Relaxed structures: Pmc21 ScAlN2(110) [wurtzite (10-10)] on F-43m ZnSe(110)

2 cells of ScAlN2(110) on 3 of ZnSe(110), with [1-10] along [1-1-2]; the film is strained by +1.9% and −0.9% in the plane and −0.8% along its normal. The learned potential PET-MAD placed the film on the substrate, for up to three pairs of terminations. DFT then relaxed up to 6 Å on each side of the interface, with the rest of the substrate held and the rest of the film rigid, and the same atoms of each slab alone.

The interface (28 Al, 56 N, 28 Sc, 30 Se and 30 Zn atoms), relaxed in r2SCAN+rVV10:
172
Lattice="3.9914 5.6447 0 -7.9828 5.6447 0 0 0 51.84" pbc="T T F"
Se -3.995 4.356 6.686
Se -0.003 4.356 6.686
Se -3.995 10.001 6.686
Zn -2 3.236 7.319
Zn 1.991 3.236 7.319
Zn -2 8.88 7.319
Zn -3.991 5.633 8.755
Zn 0.001 5.633 8.755
Zn -3.991 11.277 8.755
Se -5.988 7.052 8.856
Se -1.996 7.052 8.856
Se 1.995 7.052 8.856
Se -3.991 4.252 10.811
Se 0 4.252 10.811
Se -3.991 9.897 10.811
Zn -1.994 2.833 10.855
Zn 1.997 2.833 10.855
Zn -1.994 8.478 10.855
Zn 0 0 12.824
Se -1.996 1.411 12.824
Zn -3.991 5.645 12.824
Zn 0 5.645 12.824
Se -5.987 7.056 12.824
Se -1.996 7.056 12.824
Zn -1.996 2.822 14.82
Zn 1.996 2.822 14.82
Se -3.991 4.234 14.82
Se 0 4.234 14.82
Zn -1.996 8.467 14.82
Se -3.991 9.878 14.82
Zn 0 0 16.816
Se -1.996 1.411 16.816
Zn -3.991 5.645 16.816
Zn 0 5.645 16.816
Se -5.987 7.056 16.816
Se -1.996 7.056 16.816
Zn -1.996 2.822 18.811
Zn 1.996 2.822 18.811
Se -3.991 4.234 18.811
Se 0 4.234 18.811
Zn -1.996 8.467 18.811
Se -3.991 9.878 18.811
Se -1.974 6.998 20.734
Zn 0.006 0.051 20.789
Zn -3.998 5.655 20.755
Se 1.983 7.046 20.813
Se -5.975 7.103 20.82
Zn 0.02 5.553 20.913
Zn -2.094 8.583 22.533
Se -3.917 4.057 22.647
Zn 1.974 2.961 22.782
Se -3.994 9.99 22.815
Zn -1.82 2.691 22.889
Se -0.043 4.322 23.055
Zn -3.997 5.957 23.967
Se -2.212 7.378 24.617
Se -5.914 7.103 24.693
Se 2.134 6.746 24.778
Zn -3.691 11.042 25.091
Zn -0.279 6.16 25.229
Sc -3.819 7.416 26.906
N -3.137 10.648 26.921
Sc 0.744 4.158 27.012
N -0.849 5.525 27.023
Al -1.89 1.701 27.167
N -3.467 2.728 27.165
Al -5.483 4.144 27.311
N -5.412 8.529 27.496
Sc -2.502 4.388 27.826
N -0.415 2.626 27.921
N -4.371 5.569 27.909
N 1.979 5.636 27.883
Sc -6.657 6.927 27.878
N -2.204 8.196 27.942
Al -0.63 7.163 27.986
Al -4.556 10.077 28.045
Al -0.694 2.917 29.835
N -2.278 3.939 29.845
Al -4.669 5.737 29.857
Sc 1.455 5.747 29.873
N -6.297 6.687 29.88
N -0.272 7.016 29.888
Sc -2.565 8.528 29.919
N -4.241 9.891 29.926
N -1.133 1.335 30.725
N -5.104 4.127 30.7
Sc -5.62 8.444 30.735
Al -3.613 2.976 30.758
N 0.58 4.025 30.798
Sc -1.612 5.626 30.795
Al -7.63 5.806 30.814
N -3.424 6.837 30.83
Sc -1.563 1.49 32.701
N -3.308 2.779 32.679
Sc -5.554 4.313 32.701
Al 0.293 4.287 32.718
N -7.299 5.601 32.679
Al -3.698 7.109 32.718
N -1.307 5.291 32.775
N -5.298 8.114 32.775
N -0.145 2.69 33.586
Al -2.66 4.339 33.643
N -4.136 5.512 33.586
Al -6.651 7.161 33.643
N 1.548 5.424 33.681
Sc -0.642 7.026 33.659
N -2.443 8.247 33.681
Sc -4.634 9.848 33.659
Sc -0.606 2.844 35.574
N -2.351 4.132 35.553
Al 1.25 5.64 35.591
Sc -4.597 5.666 35.574
N -0.35 6.644 35.648
N -6.343 6.955 35.553
Al -2.741 8.463 35.591
N -4.342 9.467 35.648
Sc -3.677 2.734 36.532
N 0.812 4.043 36.459
Sc -7.668 5.557 36.532
Al -1.703 5.692 36.516
N -3.18 6.865 36.459
Al -5.694 8.514 36.516
N -1.486 1.133 36.554
N -5.478 3.955 36.554
Sc 0.351 4.197 38.447
N -1.394 5.486 38.425
Sc -3.641 7.019 38.447
N -5.386 8.308 38.425
Al -1.784 1.349 38.464
Al -5.776 4.171 38.464
N 0.607 7.998 38.521
N -3.385 10.82 38.521
N 1.769 5.396 39.332
N -2.223 8.219 39.332
N -0.529 2.486 39.427
Sc -2.72 4.087 39.405
N -4.521 5.309 39.427
Sc -6.711 6.91 39.405
Al -0.746 7.045 39.389
Al -4.737 9.868 39.389
Al -0.807 2.713 41.335
Al -4.799 5.535 41.335
Sc 1.332 5.563 41.328
N -0.419 6.855 41.286
Sc -2.66 8.385 41.328
N -4.411 9.677 41.286
N -2.407 3.734 41.405
N -6.398 6.556 41.405
N -1.254 1.128 42.212
Al -3.786 2.768 42.22
N -5.245 3.95 42.212
Sc -1.722 5.481 42.233
Al -7.777 5.591 42.22
Sc -5.713 8.303 42.233
N 0.459 3.835 42.264
N -3.532 6.657 42.264
N -3.473 2.546 44.143
N -7.464 5.368 44.143
Sc -1.692 1.295 44.242
Sc -5.683 4.118 44.242
Al 0.2 4.062 44.232
Al -3.792 6.884 44.232
N -1.384 5.116 44.263
N -5.376 7.939 44.263
Al -2.889 4.207 44.729
Al -6.88 7.03 44.729
N 1.526 5.158 45.001
N -2.465 7.98 45.001
N -0.258 2.476 45.086
N -4.25 5.298 45.086
Sc -0.812 6.876 45.161
Sc -4.803 9.698 45.161

The strained slab of Pmc21 ScAlN2(110) [wurtzite (10-10)] alone (28 Al, 56 N and 28 Sc atoms), relaxed in r2SCAN+rVV10:
112
Lattice="3.9914 5.6447 0 -7.9828 5.6447 0 0 0 32" pbc="T T F"
Sc 0.43 4.41 6.898
Sc -3.562 7.232 6.898
N -3.211 2.529 6.981
N -7.202 5.352 6.981
N -1.148 5.601 7.075
N -5.14 8.423 7.075
Al -1.727 1.609 7.322
Al -5.718 4.431 7.322
Sc -2.574 4.278 7.816
N 1.904 5.53 7.787
Sc -6.566 7.1 7.816
Al -0.567 7.22 7.83
N -2.088 8.353 7.787
Al -4.558 10.042 7.83
N -0.349 2.712 7.911
N -4.341 5.534 7.911
Al -0.675 2.934 9.833
N -2.274 3.917 9.846
Sc 1.448 5.725 9.812
Al -4.666 5.757 9.833
N -6.266 6.739 9.846
N -0.262 7.044 9.794
Sc -2.544 8.548 9.812
N -4.253 9.866 9.794
N -1.127 1.313 10.65
N -5.118 4.136 10.65
Al -3.622 2.97 10.717
Sc -1.6 5.641 10.719
Al -7.614 5.792 10.717
Sc -5.592 8.464 10.719
N 0.592 4.04 10.768
N -3.399 6.862 10.768
Sc -1.559 1.49 12.647
N -3.304 2.779 12.626
Sc -5.55 4.312 12.647
N -7.295 5.601 12.626
Al 0.297 4.287 12.665
N -1.303 5.291 12.721
Al -3.694 7.109 12.665
N -5.294 8.113 12.721
N -0.141 2.689 13.533
N -4.132 5.512 13.533
Al -2.655 4.339 13.59
N 1.553 5.424 13.627
Sc -0.638 7.025 13.605
Al -6.647 7.161 13.59
N -2.439 8.247 13.627
Sc -4.629 9.848 13.605
Sc -0.602 2.843 15.52
N -2.347 4.132 15.499
Al 1.254 5.64 15.538
Sc -4.593 5.666 15.52
N -6.338 6.954 15.499
Al -2.737 8.462 15.538
N -0.346 6.644 15.594
N -4.337 9.467 15.594
N 0.816 4.043 16.405
N -3.175 6.865 16.405
N -1.482 1.133 16.5
Sc -3.672 2.734 16.479
N -5.473 3.955 16.5
Sc -7.664 5.556 16.479
Al -1.699 5.692 16.463
Al -5.69 8.514 16.463
Al -1.78 1.348 18.411
Al -5.772 4.171 18.411
Sc 0.355 4.196 18.393
N -1.39 5.485 18.372
Sc -3.636 7.019 18.393
N -5.381 8.308 18.372
N 0.611 7.997 18.467
N -3.381 10.82 18.467
N 1.773 5.396 19.278
Al -0.742 7.045 19.336
N -2.219 8.218 19.278
Al -4.733 9.867 19.336
N -0.525 2.486 19.373
Sc -2.716 4.087 19.352
N -4.516 5.308 19.373
Sc -6.707 6.91 19.352
N -0.415 6.854 21.232
N -4.407 9.677 21.232
Al -0.803 2.713 21.282
Al -4.794 5.535 21.282
Sc 1.336 5.563 21.275
Sc -2.656 8.385 21.275
N -2.403 3.733 21.351
N -6.394 6.556 21.351
N -1.25 1.128 22.159
Al -3.782 2.768 22.166
N 0.464 3.834 22.21
N -5.241 3.95 22.159
Sc -1.718 5.48 22.179
Al -7.773 5.59 22.166
N -3.528 6.657 22.21
Sc -5.709 8.303 22.179
N -3.468 2.546 24.09
N -7.46 5.368 24.09
Sc -1.688 1.295 24.188
Sc -5.679 4.117 24.188
Al 0.204 4.062 24.178
N -1.38 5.116 24.21
Al -3.787 6.884 24.178
N -5.372 7.938 24.21
Al -2.885 4.207 24.676
Al -6.876 7.029 24.676
N 1.53 5.157 24.948
N -2.461 7.98 24.948
N -0.254 2.476 25.033
N -4.245 5.298 25.033
Sc -0.807 6.875 25.107
Sc -4.799 9.698 25.107
